Relaxed surfaces of NaH (Fm-3m)

Miller indices refer to the conventional cell with roughly a = 4.8 Å. A slab's termination, or an adsorbate's site, needn't be the most stable one. Unless it was free, the lattice is the bulk crystal's, which may come from another functional.

A (100) slab (7 H and 7 Na atoms), relaxed in r2SCAN+rVV10:
14
Lattice="3.3645 0 0 0 3.3645 0 0 0 29.0942" pbc="T T F"
Na 0 0 7.368
H 1.682 1.682 7.351
H 0 0 9.757
Na 1.682 1.682 9.755
Na 0 0 12.151
H 1.682 1.682 12.151
H 0 0 14.547
Na 1.682 1.682 14.547
Na 0 0 16.943
H 1.682 1.682 16.943
H 0 0 19.338
Na 1.682 1.682 19.339
Na 0 0 21.726
H 1.682 1.682 21.744

A (111) slab (12 H and 12 Na atoms), relaxed in r2SCAN+rVV10:
24
Lattice="3.3645 0 0 0 5.8274 0 0 0 31.3024" pbc="T T F"
Na 0 5.712 7.811
H 1.682 0.885 8.625
H 0 3.947 8.897
Na 0 2.035 10.018
Na 1.682 4.791 10.228
H 0 0.028 11.483
H 1.682 2.897 11.527
Na 1.682 0.987 12.867
Na 0 3.873 12.908
H 0 1.943 14.276
H 1.682 4.857 14.263
Na 0 0.006 15.642
Na 1.682 2.908 15.66
H 1.682 0.971 17.027
H 0 3.884 17.039
Na 0 1.926 18.436
Na 1.682 4.869 18.394
H 0 0.017 19.775
H 1.682 2.885 19.819
Na 0 3.95 21.075
Na 1.682 0.879 21.284
H 1.682 4.794 22.406
H 0 2.029 22.678
Na 1.682 3.029 23.491

A (100) slab (10 H and 10 Na atoms), relaxed in r2SCAN+rVV10 with the first 4 atoms held:
20
Lattice="3.3645 0 0 0 3.3645 0 0 0 36.2313" pbc="T T F"
Na 0 0 16.926
H 1.682 1.682 16.926
H 0 0 19.305
Na 1.682 1.682 19.305
Na 0 0 7.368
H 1.682 1.682 7.351
H 0 0 9.757
Na 1.682 1.682 9.755
Na 0 0 12.151
H 1.682 1.682 12.151
H 0 0 14.547
Na 1.682 1.682 14.547
Na 0 0 21.684
H 1.682 1.682 21.684
H 0 0 24.08
Na 1.682 1.682 24.08
Na 0 0 26.476
H 1.682 1.682 26.475
H 0 0 28.881
Na 1.682 1.682 28.863
